Relaxed structures from a DFT study of randomly placed interstitial C atoms in Cu (Fm-3m); 5.8 per 100 lattice sites

They can include metastable forms, forms that only their symmetry keeps from distorting, and reference structures, such as a clean host or a free molecule. Many lattices were held, and may come from another functional. Learned potentials proposed many of the starting structures, and made any amorphous part.

A periodic cell (12 C and 208 Cu atoms), relaxed in PBEsol with the lattice free:
220
Lattice="3.6231 -9.0699 9.0356 3.6186 -7.2522 -10.8372 12.6771 5.4424 0.0018" pbc="T T T"
Cu 10.828 -5.474 -9.061
Cu 5.378 -7.207 -9.013
Cu 7.207 -5.444 -9.032
Cu 8.938 -3.624 -9.04
C 10.853 -3.567 -9.001
Cu 12.768 -3.567 -9.015
Cu 16.273 -3.555 -9.043
Cu 14.501 -1.771 -9.034
Cu 16.318 -5.366 -7.32
Cu 5.389 -8.981 -7.208
Cu 8.99 -8.98 -7.19
Cu 3.599 -7.204 -7.218
Cu 7.208 -7.196 -7.19
Cu 10.811 -7.104 -7.201
Cu 5.392 -5.446 -7.218
Cu 9.004 -5.434 -7.195
Cu 12.662 -5.4 -7.196
Cu 7.188 -3.745 -7.214
Cu 14.485 -3.556 -7.217
Cu 12.7 -1.755 -7.198
Cu 14.481 0.015 -7.223
Cu 10.868 -3.619 -7.086
Cu 5.505 -10.859 -5.351
Cu 7.212 -9.017 -5.382
Cu 12.655 -7.251 -5.364
Cu 5.411 -7.219 -5.39
Cu 9.028 -7.219 -5.373
Cu 3.609 -5.438 -5.411
Cu 7.21 -5.447 -5.394
Cu 10.866 -5.44 -5.394
Cu 14.372 -5.416 -5.385
C 16.273 -5.427 -5.411
Cu 5.389 -3.652 -5.4
Cu 9.017 -3.634 -5.409
Cu 12.707 -3.578 -5.416
Cu 16.277 -3.503 -5.402
Cu 10.896 -1.751 -5.412
Cu 14.479 -1.758 -5.405
Cu 12.684 0.04 -5.414
Cu 14.489 1.797 -5.418
Cu 9.024 -10.894 -5.292
Cu 10.868 -9.07 -5.288
Cu 16.304 -7.347 -5.339
Cu 7.254 -1.829 -5.325
Cu 10.855 -3.606 -3.783
Cu 9.035 -12.72 -3.579
Cu 7.229 -10.878 -3.572
Cu 10.859 -10.905 -3.569
Cu 14.505 -10.885 -3.596
Cu 9.022 -9.063 -3.586
Cu 12.693 -9.079 -3.575
Cu 16.307 -9.092 -3.551
Cu 5.434 -9.045 -3.592
Cu 7.223 -7.252 -3.61
Cu 10.852 -7.269 -3.595
Cu 14.474 -7.265 -3.582
Cu 3.61 -7.227 -3.605
Cu 9.017 -5.457 -3.635
Cu 5.419 -5.436 -3.622
Cu 12.68 -5.45 -3.608
Cu 3.607 -3.642 -3.631
Cu 7.214 -3.637 -3.614
Cu 14.496 -3.603 -3.605
Cu 5.425 -1.843 -3.603
Cu 9.057 -1.773 -3.626
Cu 12.701 -1.768 -3.635
Cu 7.256 -0.004 -3.587
Cu 10.89 0.047 -3.619
Cu 14.482 0.024 -3.618
Cu 12.685 1.826 -3.616
Cu 18.137 -7.266 -3.541
Cu 16.307 -5.451 -3.499
Cu 14.5 -12.68 -1.889
Cu 10.855 -9.105 -1.865
Cu 5.429 -7.262 -1.853
Cu 10.855 -5.499 -1.882
Cu 3.63 -5.434 -1.865
Cu 8.954 -3.618 -1.862
C 10.873 -3.534 -1.904
Cu 3.615 -1.822 -1.914
Cu 9.033 -14.502 -1.794
Cu 7.237 -12.701 -1.796
Cu 10.836 -12.715 -1.822
Cu 5.429 -10.888 -1.784
Cu 9.022 -10.902 -1.836
Cu 12.681 -10.877 -1.825
Cu 16.325 -10.863 -1.805
Cu 19.907 -10.857 -1.808
Cu 7.219 -9.086 -1.815
Cu 14.505 -9.057 -1.814
Cu 18.119 -9.072 -1.799
Cu 9.01 -7.288 -1.838
Cu 12.701 -7.284 -1.827
Cu 16.311 -7.276 -1.795
Cu 7.21 -5.455 -1.843
Cu 14.513 -5.465 -1.798
Cu 5.444 -3.653 -1.845
Cu 1.795 -3.629 -1.84
Cu 12.791 -3.616 -1.833
Cu 16.298 -3.632 -1.819
Cu 7.244 -1.794 -1.846
Cu 14.492 -1.79 -1.85
Cu 10.867 -1.657 -1.839
Cu 5.432 0.013 -1.818
Cu 9.044 0.044 -1.831
Cu 12.698 0.041 -1.828
Cu 10.881 1.83 -1.815
Cu 12.667 3.621 -1.809
Cu 3.622 -7.245 -0.162
Cu 10.833 -10.871 -0.122
Cu 9.006 -9.113 -0.057
Cu 10.854 -7.424 -0.082
Cu 7.221 -7.291 -0.055
Cu 5.458 -5.464 -0.054
Cu 3.624 -3.713 -0.066
Cu 5.527 -1.804 -0.053
Cu 10.85 0.049 -0.09
Cu 14.488 0.01 -0.064
Cu 7.23 -14.5 -0.001
Cu 9.02 -12.723 -0.025
Cu 7.221 -10.913 -0.022
Cu 14.527 -10.737 0.006
Cu 5.437 -9.101 -0.036
Cu 12.7 -9.062 -0.027
Cu 16.338 -9.041 -0.001
Cu 14.522 -7.292 -0.006
Cu 18.114 -7.267 -0.01
Cu 8.946 -5.456 -0.037
Cu 12.791 -5.485 0.009
Cu 16.307 -5.487 -0.02
Cu 14.512 -3.654 -0.022
Cu 7.234 -3.634 -0.047
Cu 10.866 -3.598 0.04
Cu 1.701 -1.786 -0.011
C 3.615 -1.803 -0.002
Cu 9.023 -1.804 -0.043
Cu 12.697 -1.807 -0.043
Cu 7.24 0.023 -0.048
Cu 3.613 0.111 -0.002
Cu 5.417 1.83 -0.036
Cu 9.059 1.847 -0.034
Cu 12.685 1.844 -0.027
Cu 10.885 3.649 -0.013
C 10.867 -5.559 0.077
C 3.699 -7.298 1.724
Cu 9.016 -7.286 1.691
Cu 5.427 -3.631 1.703
Cu 7.258 -1.808 1.712
Cu 14.418 -1.846 1.74
Cu 12.768 0.039 1.749
Cu 7.215 -12.731 1.807
Cu 5.455 -10.927 1.796
Cu 8.945 -10.943 1.794
C 10.866 -10.91 1.793
Cu 12.781 -10.835 1.827
Cu 7.232 -9.136 1.778
Cu 10.88 -8.996 1.817
Cu 14.532 -9.012 1.82
Cu 5.577 -7.307 1.795
Cu 12.72 -7.269 1.815
Cu 16.329 -7.252 1.804
Cu 14.522 -5.491 1.807
Cu 3.611 -5.377 1.787
Cu 7.25 -5.446 1.776
Cu 16.336 -3.767 1.781
Cu 12.691 -3.674 1.816
Cu 1.8 -3.581 1.767
Cu 9.06 -3.648 1.802
Cu 10.87 -1.891 1.782
Cu 5.42 0.046 1.786
Cu 8.949 0.025 1.801
C 10.856 0.025 1.827
Cu 10.87 1.934 1.803
Cu 3.575 -1.731 1.901
Cu 10.889 -5.445 1.957
Cu 7.212 -10.923 3.629
Cu 9.034 -9.207 3.627
Cu 5.443 -9.13 3.633
Cu 12.729 -9.046 3.646
Cu 7.197 -7.323 3.649
C 9.113 -7.302 3.606
Cu 14.503 -7.24 3.627
Cu 16.323 -5.488 3.622
C 5.361 -3.705 3.617
Cu 7.313 -3.685 3.636
Cu 14.509 -3.746 3.637
Cu 3.485 -3.56 3.625
Cu 12.519 -1.843 3.629
C 7.344 -1.722 3.629
Cu 14.478 0.087 3.63
Cu 3.686 -7.305 3.693
Cu 11.007 -7.258 3.673
Cu 5.472 -5.583 3.653
Cu 12.727 -5.461 3.664
Cu 9.063 -5.392 3.685
Cu 10.885 -3.678 3.683
Cu 9.224 -1.86 3.663
C 14.396 -1.823 3.71
Cu 10.854 0.037 3.741
Cu 5.421 -10.898 5.41
Cu 7.227 -9.101 5.433
Cu 14.51 -5.461 5.449
Cu 5.442 -7.301 5.477
Cu 9.054 -7.265 5.531
Cu 12.715 -7.25 5.454
Cu 7.237 -5.455 5.493
Cu 3.631 -5.448 5.477
Cu 10.907 -5.428 5.475
Cu 16.318 -3.678 5.469
Cu 9.075 -3.644 5.495
Cu 12.695 -3.644 5.471
Cu 10.879 -1.842 5.511
Cu 14.525 -1.838 5.592
Cu 5.421 -9.067 7.225
Cu 7.229 -7.25 7.243
Cu 10.879 -7.248 7.23
Cu 9.053 -5.437 7.238
Cu 12.71 -5.44 7.224
Cu 3.648 -7.265 7.268
Cu 14.503 -3.65 7.266

A periodic cell (12 C and 208 Cu atoms), relaxed in PBEsol with the lattice free:
220
Lattice="3.6411 -7.2224 -10.8634 -10.8761 3.6205 -7.2328 7.2549 10.8389 -3.6337" pbc="T T T"
Cu -1.891 3.647 -19.878
Cu 0.072 5.479 -19.933
Cu -3.611 -0.007 -18.225
Cu -5.41 -1.831 -18.143
Cu -1.794 1.801 -18.11
Cu -3.634 3.635 -18.094
Cu -1.808 5.425 -18.064
Cu 1.85 5.448 -18.121
Cu 0.038 7.2 -18.09
Cu -0.004 3.628 -18.039
Cu 1.828 3.639 -16.389
Cu 5.461 3.702 -16.369
Cu -5.403 -3.62 -16.308
Cu -3.606 -1.905 -16.313
Cu -7.143 -1.837 -16.285
Cu -5.469 0.012 -16.303
C -3.56 0.009 -16.322
Cu -1.663 -0.001 -16.309
Cu 0.029 1.806 -16.317
Cu 3.54 1.782 -16.346
Cu -3.622 1.919 -16.307
Cu -1.815 3.636 -16.302
Cu -3.613 5.408 -16.281
Cu 0.005 5.448 -16.291
Cu 3.625 5.478 -16.343
Cu -1.796 7.196 -16.267
Cu 1.835 7.231 -16.306
Cu 0.038 8.937 -16.283
Cu -7.21 0.04 -14.552
Cu -3.612 -3.617 -14.498
Cu -0.006 -3.608 -14.533
Cu -5.403 -1.839 -14.48
Cu -1.786 -1.832 -14.52
Cu 1.828 -1.793 -14.513
Cu 0.037 -0.017 -14.509
Cu 3.621 -0.04 -14.473
Cu 1.82 1.716 -14.491
Cu -1.805 1.828 -14.502
Cu -5.407 1.875 -14.467
Cu -3.598 3.633 -14.472
Cu -0.124 3.632 -14.496
C 1.765 3.633 -14.469
Cu 7.423 3.598 -14.519
Cu -5.393 5.405 -14.479
Cu -1.82 5.43 -14.476
Cu 1.815 5.544 -14.457
Cu 5.401 5.606 -14.518
Cu -3.583 7.196 -14.5
Cu 0 7.221 -14.462
Cu 3.587 7.271 -14.466
Cu -1.76 9.021 -14.506
Cu -3.612 0.014 -14.416
Cu 5.454 1.75 -14.437
Cu 3.649 3.675 -14.436
C 5.546 3.727 -14.388
Cu 1.796 9 -14.448
Cu 1.828 -3.625 -12.86
Cu -1.768 -0.003 -12.807
Cu 0.022 -5.403 -12.743
Cu -1.82 -3.588 -12.73
Cu -3.63 -1.819 -12.683
Cu 0.021 -1.808 -12.734
Cu 3.655 -1.797 -12.694
Cu 7.237 -1.806 -12.666
Cu -5.35 0.013 -12.67
Cu 1.842 0.013 -12.698
Cu 5.453 -0.013 -12.666
Cu -3.621 1.843 -12.659
Cu 0 1.832 -12.697
Cu -7.227 1.935 -12.654
Cu 9.114 3.465 -12.678
Cu -1.824 3.636 -12.673
Cu -5.402 3.65 -12.654
Cu -3.595 5.408 -12.668
Cu -0.007 5.428 -12.657
Cu 7.15 5.419 -12.65
Cu -1.773 7.196 -12.676
Cu -3.436 9.011 -12.736
Cu -1.758 10.865 -12.697
C -7.257 0.014 -12.647
Cu 3.641 1.778 -12.64
Cu 7.258 1.788 -12.644
Cu 1.805 3.606 -12.555
C 9.064 5.343 -12.619
Cu 3.621 5.465 -12.595
Cu -5.4 7.104 -12.638
Cu 5.401 7.247 -12.637
Cu 1.799 7.251 -12.638
Cu -0.006 9.025 -12.645
Cu 3.578 9.037 -12.623
Cu 5.435 3.588 -12.503
Cu 1.88 -5.464 -10.95
C 1.829 -3.516 -10.981
Cu -3.568 10.837 -10.996
Cu -0.073 -3.572 -10.886
Cu 3.747 -3.604 -10.907
Cu -1.858 -1.896 -10.864
Cu 5.453 -1.782 -10.891
Cu 1.862 -1.645 -10.865
C -1.905 0.015 -10.925
Cu 0.048 0.044 -10.928
Cu 3.691 0.028 -10.876
Cu 1.844 1.813 -10.852
Cu -1.834 1.931 -10.86
Cu -0.008 3.642 -10.85
Cu -1.811 5.407 -10.869
Cu 1.793 5.434 -10.863
Cu -3.587 7.183 -10.858
Cu -0.008 7.203 -10.865
Cu 3.613 7.26 -10.864
Cu -1.771 9.003 -10.873
Cu 0.008 10.866 -10.887
Cu -1.785 12.675 -10.913
Cu -3.782 0.001 -10.791
Cu -9.046 1.846 -10.841
Cu 5.459 1.792 -10.833
Cu -5.433 1.871 -10.823
Cu -7.239 3.642 -10.84
Cu -3.63 3.649 -10.845
Cu 3.619 3.59 -10.826
Cu 7.28 3.592 -10.811
Cu -5.421 5.396 -10.837
Cu 5.445 5.431 -10.833
Cu 7.229 7.235 -10.831
Cu 1.788 9.041 -10.848
Cu -7.202 0.018 -10.741
Cu 9.07 5.416 -10.732
Cu -5.455 9.011 -10.697
Cu 3.63 5.436 -9.188
Cu -9.053 3.625 -9.073
Cu 1.809 3.619 -9.063
Cu 5.477 3.585 -9.077
Cu -7.239 5.394 -9.058
Cu -0.024 5.4 -9.061
Cu -1.792 7.183 -9.063
Cu 1.772 7.223 -9.095
Cu 5.461 7.256 -9.071
Cu -0.011 9.023 -9.103
Cu 3.622 9.068 -9.106
C -3.623 10.787 -9.09
Cu -1.704 10.848 -9.084
Cu 1.785 10.887 -9.11
Cu 0.013 12.679 -9.091
Cu 1.826 -3.543 -9.01
Cu -0.019 -1.869 -8.987
Cu 3.689 -1.763 -9.047
Cu -5.466 0.012 -8.985
Cu -1.885 0.019 -8.961
C 0.082 0.04 -8.967
Cu 1.969 0.04 -9.036
Cu 5.453 0.018 -9.049
Cu -7.234 1.845 -9.034
Cu -3.658 1.848 -9.018
Cu 3.673 1.806 -9.049
Cu 0 1.943 -9.019
Cu -5.427 3.635 -9.037
Cu -1.837 3.65 -9.035
Cu -3.612 5.427 -9.04
Cu 7.262 5.41 -9.032
Cu -5.424 7.171 -9.033
Cu 8.973 7.264 -9.033
Cu -3.599 8.89 -9.036
Cu 1.792 9.085 -7.424
Cu 3.632 3.492 -7.257
Cu -10.833 3.601 -7.277
Cu -7.244 3.608 -7.262
C 3.531 5.409 -7.303
Cu 5.495 5.402 -7.306
Cu -0.046 7.214 -7.275
Cu 3.609 7.326 -7.311
Cu 7.28 7.254 -7.255
Cu -1.81 9.018 -7.275
Cu 5.455 9.069 -7.296
Cu -0.004 10.879 -7.296
Cu 3.628 10.87 -7.311
Cu -1.84 -1.806 -7.199
Cu 1.829 -1.761 -7.211
Cu -3.659 0.027 -7.214
Cu 3.666 0.041 -7.224
Cu -5.435 1.838 -7.246
Cu -1.85 1.844 -7.199
Cu 1.816 1.816 -7.212
Cu -3.619 3.627 -7.233
Cu -0.041 3.61 -7.211
Cu -5.419 5.391 -7.248
Cu -1.804 5.404 -7.231
Cu 1.651 5.395 -7.237
Cu -3.592 7.187 -7.24
Cu -0.019 0.022 -7.077
Cu -5.435 3.603 -5.455
Cu 5.475 7.311 -5.475
C 1.818 8.959 -5.545
Cu 3.732 9.046 -5.474
Cu 7.288 9.059 -5.496
Cu 5.496 10.83 -5.507
Cu -0.008 -1.793 -5.402
Cu -1.836 0.017 -5.422
Cu 1.83 0.028 -5.405
Cu -3.644 1.818 -5.44
Cu 0 1.833 -5.405
Cu 3.638 1.778 -5.412
Cu -1.826 3.603 -5.407
Cu 1.8 3.585 -5.41
Cu -3.605 5.391 -5.447
Cu -0.05 5.386 -5.416
Cu 1.774 7.08 -5.397
Cu -1.835 7.199 -5.448
Cu 3.596 5.37 -5.348
C 5.565 5.4 -5.34
Cu 0.023 0.012 -3.663
Cu -5.447 1.834 -3.659
Cu -1.813 1.779 -3.664
Cu 5.489 9.012 -3.663
Cu 1.829 1.81 -3.629
Cu 0.013 3.608 -3.646
Cu 3.626 3.562 -3.576
Cu 1.795 5.378 -3.59
Cu 3.625 7.218 -3.595
Cu 0.04 1.785 -1.874
Cu 1.821 3.595 -1.843

A periodic cell (12 C and 208 Cu atoms), relaxed in PBEsol with the lattice free:
220
Lattice="-0.0155 7.2379 10.8317 0.0081 -10.8687 7.2289 14.5072 -0.017 -0.0094" pbc="T T T"
Cu 3.638 -0.004 0.013
Cu 0.023 -0.002 0.087
Cu 0.032 -1.853 1.746
Cu 7.24 -1.857 1.789
Cu 3.631 -1.817 1.757
Cu 1.836 0.009 1.795
Cu 5.428 -0.008 1.78
Cu 9.042 -0.019 1.808
Cu 12.704 0.009 1.81
Cu 10.875 -1.828 1.878
Cu 3.622 -3.658 3.503
Cu 5.408 -1.848 3.495
C 7.234 1.681 3.5
Cu 12.678 -5.454 3.632
Cu 1.817 -5.445 3.62
Cu 9.078 -5.422 3.601
Cu 14.482 -3.75 3.598
Cu 7.285 -3.663 3.578
Cu 10.876 -3.666 3.612
Cu 9.114 -1.881 3.603
Cu 1.905 -1.81 3.583
Cu 12.593 -1.838 3.629
Cu 7.271 -0.194 3.646
Cu 3.594 0.022 3.583
Cu 10.887 -0.021 3.618
Cu 0.004 0.096 3.613
Cu 1.82 1.822 3.6
Cu 5.318 1.824 3.564
Cu 9.158 1.776 3.577
Cu 12.689 1.787 3.613
C 14.5 -1.842 3.655
Cu 1.816 -7.24 5.447
Cu 5.458 -7.245 5.434
Cu 9.089 -7.217 5.435
Cu 12.683 -7.24 5.427
Cu 3.659 -5.584 5.423
Cu 10.876 -5.452 5.406
Cu 14.494 -5.477 5.418
Cu 7.283 -5.42 5.431
C 3.531 -3.703 5.413
Cu 5.501 -3.695 5.423
Cu 9.118 -3.675 5.433
Cu 12.67 -3.644 5.428
Cu 7.433 -1.911 5.446
Cu 10.869 -1.837 5.426
C 5.567 -1.726 5.403
Cu 1.795 0.022 5.44
Cu 9.11 -0.049 5.432
Cu 12.685 -0.002 5.432
Cu 0.016 1.821 5.418
Cu 3.542 1.824 5.423
Cu 10.917 1.767 5.389
Cu 5.264 3.595 5.437
Cu 12.741 3.577 5.394
Cu 1.655 -3.609 5.458
Cu 3.584 -1.743 5.451
Cu 5.353 0.145 5.452
Cu 7.248 1.735 5.468
Cu 14.46 -1.804 5.558
Cu 12.674 -5.447 7.123
Cu 10.87 -10.796 7.239
Cu 5.409 -9.057 7.218
Cu 12.698 -9.058 7.227
Cu 1.83 -9.048 7.243
Cu 9.094 -9.043 7.221
Cu 3.629 -7.265 7.237
Cu 10.875 -7.265 7.217
Cu 0.018 -7.237 7.236
Cu 7.259 -7.203 7.212
Cu 1.82 -5.451 7.23
Cu 5.459 -5.458 7.247
Cu 9.07 -5.444 7.224
Cu 10.869 -3.618 7.211
Cu 14.481 -3.649 7.249
Cu 9.102 -1.823 7.249
Cu 12.66 -1.804 7.241
Cu 0.005 0.029 7.245
Cu 10.895 -0.025 7.212
Cu 9.085 1.689 7.244
Cu 1.8 1.814 7.228
Cu 12.73 1.764 7.204
Cu 0.012 3.583 7.216
Cu 11.043 3.56 7.166
Cu 3.623 -3.637 7.33
Cu 7.288 -3.645 7.26
Cu 1.795 -1.791 7.28
Cu 5.464 -1.807 7.327
Cu 3.588 0.033 7.264
Cu 7.257 -0.027 7.253
Cu 5.391 1.816 7.285
Cu 3.581 3.607 7.255
C 9.172 3.605 7.321
Cu 7.184 3.602 7.353
Cu 7.248 -9.043 8.849
Cu 10.88 5.392 8.889
Cu 0.025 -9.058 9.034
Cu 3.608 -9.063 9.008
Cu 10.9 -9.079 9.03
Cu 12.714 -7.365 9.026
Cu 1.833 -7.261 9.012
Cu 5.405 -7.228 8.994
Cu 9.09 -7.243 8.999
Cu 3.617 -5.455 9.036
C 12.699 -5.451 9.025
Cu 0.108 -5.447 9.04
Cu 7.263 -5.414 9.002
Cu 10.785 -5.439 9.033
Cu 1.818 -3.633 9.032
Cu 5.444 -3.642 9.041
Cu 9.068 -3.611 9.02
Cu 12.666 -3.544 9.021
Cu 3.638 -1.802 9.03
Cu 7.263 -1.816 9.037
Cu 10.858 -1.794 9.02
Cu 14.496 -1.805 8.978
Cu 1.81 0.027 9.016
Cu 5.428 0.006 9.039
Cu 9.06 -0.032 9.031
Cu 12.689 0.008 8.997
Cu 0.007 1.81 9.026
Cu 3.609 1.805 9.045
Cu 10.894 1.758 9.023
Cu 1.819 3.59 9.032
Cu 12.727 3.555 8.997
Cu 0.024 5.318 9.011
Cu 3.625 5.404 9.044
Cu 7.223 1.76 9.065
Cu 5.388 3.609 9.074
Cu 7.188 5.433 9.066
Cu 9.018 3.572 9.198
Cu 7.257 -7.206 10.71
Cu 1.814 -1.8 10.704
Cu 12.679 -1.78 10.713
Cu 0.042 -7.295 10.838
Cu 10.899 -7.273 10.828
Cu 3.591 -7.248 10.816
Cu 1.831 -5.47 10.822
Cu 5.411 -5.437 10.806
Cu 9.069 -5.41 10.813
Cu 0.014 -3.636 10.806
Cu 3.642 -3.648 10.797
Cu 7.247 -3.611 10.781
Cu 10.844 -3.623 10.833
Cu 5.454 -1.812 10.781
Cu 9.041 -1.809 10.802
Cu 0.003 0.041 10.785
Cu 3.638 0.011 10.806
Cu 7.24 -0.007 10.814
Cu 10.846 0.021 10.812
Cu 1.816 1.81 10.815
Cu 5.421 1.791 10.824
Cu 12.703 1.779 10.806
Cu 10.895 3.477 10.843
Cu 0.013 3.577 10.822
Cu 3.609 3.602 10.834
Cu 1.824 5.398 10.83
Cu 5.421 5.419 10.845
C 10.866 5.392 10.796
Cu 12.776 5.372 10.826
Cu 7.209 7.213 10.822
Cu 12.707 -5.49 10.927
Cu 9.039 1.748 10.859
Cu 7.194 3.587 10.851
Cu 8.949 5.432 10.854
Cu 7.228 -1.824 12.536
Cu 1.817 -7.244 12.647
C 7.157 -7.168 12.645
Cu 9.131 -7.25 12.58
Cu 0.038 -5.489 12.623
Cu 3.612 -5.449 12.634
Cu 10.883 -5.44 12.639
Cu 7.231 -5.294 12.591
Cu 1.837 -3.732 12.602
Cu 12.69 -3.731 12.62
Cu 5.419 -3.634 12.604
Cu 9.05 -3.605 12.612
Cu -0.003 -1.79 12.606
C 1.872 -1.811 12.622
Cu 3.752 -1.813 12.584
Cu 10.745 -1.788 12.606
C 12.626 -1.821 12.622
Cu 5.447 0.011 12.61
Cu 9.029 0 12.634
Cu 1.812 0.108 12.628
Cu 12.678 0.102 12.632
Cu -0.003 1.818 12.627
Cu 3.635 1.796 12.605
Cu 7.235 1.812 12.619
Cu 12.676 3.541 12.635
Cu 1.819 3.575 12.6
Cu 5.418 3.59 12.6
Cu 9.041 3.578 12.62
Cu 10.848 1.78 12.653
Cu 0.022 -3.66 14.337
Cu 1.837 -5.478 14.446
Cu 12.736 -5.484 14.398
Cu 9.043 -5.352 14.435
Cu 3.636 -3.656 14.446
Cu 10.868 -3.622 14.421
Cu 3.626 -0.006 14.43
Cu 5.435 1.796 14.411
Cu 5.399 -5.45 14.464
Cu 7.204 -3.694 14.486
Cu 1.835 -1.799 14.54
Cu 5.337 -1.819 14.473
C 7.238 -1.776 14.463
Cu 9.139 -1.814 14.482
Cu 12.66 -1.789 14.536
Cu -0.008 0.044 14.475
Cu 10.85 0.011 14.461
Cu 7.244 0.121 14.457
C 0.008 -3.63 16.238
Cu 12.599 -3.645 16.24
Cu 5.38 -3.652 16.278
Cu 1.926 -3.637 16.272
Cu 9.064 -3.628 16.263
Cu 3.624 -1.796 16.283
Cu 10.866 -1.798 16.275
Cu 14.494 -1.733 16.279
Cu 7.242 -1.82 16.378
